Relaxed structures from a DFT study of a 4-layer stack of MoSe2 in AbA BcB AbA BcB stacking; sites lettered from the bottom, anions in capitals

They can include metastable forms, forms that only their symmetry keeps from distorting, and reference structures, such as a clean host or a free molecule. Many lattices were held, and may come from another functional.

A free-standing sheet (4 Mo and 8 Se atoms), relaxed in r2SCAN+rVV10:
12
Lattice="2.8598 -1.6511 0 2.8598 1.6511 0 0 0 37" pbc="T T F"
Se 0 0 6.982
Mo 1.907 0 8.642
Se 0 0 10.304
Se 1.907 0 13.555
Mo 3.813 0 15.216
Se 1.907 0 16.877
Se 0 0 20.122
Mo 1.907 0 21.783
Se 0 0 23.444
Se 1.907 0 26.698
Mo 3.813 0 28.359
Se 1.907 0 30.02

A free-standing sheet (4 Mo and 8 Se atoms), relaxed in rev-vdW-DF2:
12
Lattice="2.8525 -1.6469 0 2.8525 1.6469 0 0 0 38" pbc="T T F"
Se 0 0 7.55
Mo 1.902 0 9.228
Se 0 0 10.908
Se 1.902 0 14.062
Mo 3.803 0 15.742
Se 1.902 0 17.421
Se 0 0 20.577
Mo 1.902 0 22.257
Se 0 0 23.938
Se 1.902 0 27.093
Mo 3.803 0 28.773
Se 1.902 0 30.451

A free-standing sheet (1 Mo and 2 Se atoms), relaxed in LDA with the lattice free:
3
Lattice="2.8095 -1.6221 0 2.8095 1.6221 0 0 0 18" pbc="T T F"
Se 0 0 7.338
Mo 1.873 0 9
Se 0 0 10.662

A free-standing sheet (4 Mo and 8 Se atoms), relaxed in LDA:
12
Lattice="2.8095 -1.6221 0 2.8095 1.6221 0 0 0 37" pbc="T T F"
Se 0 0 7.282
Mo 1.873 0 8.943
Se 0 0 10.608
Se 1.873 0 13.648
Mo 3.746 0 15.312
Se 1.873 0 16.976
Se 0 0 20.023
Mo 1.873 0 21.687
Se 0 0 23.351
Se 1.873 0 26.394
Mo 3.746 0 28.057
Se 1.873 0 29.719
